Relaxed crystal structures

La5Sn3 (P63/mcm), no spin, relaxed in r2SCAN:
{"group": "P6_3/mcm", "cell": {"a": 9.518, "c": 7.075}, "sites": [["La", "4d", "1/3", "2/3", 0], ["La", "6g", 0.2442, 0, 0.25], ["Sn", "6g", 0.6076, 0, 0.25]]}

Ti5Ga3 (P63/mcm), no spin, relaxed in r2SCAN:
{"group": "P6_3/mcm", "cell": {"a": 7.573, "c": 5.284}, "sites": [["Ti", "4d", "1/3", "2/3", 0], ["Ti", "6g", 0.239, 0, 0.25], ["Ga", "6g", 0.6061, 0, 0.25]]}
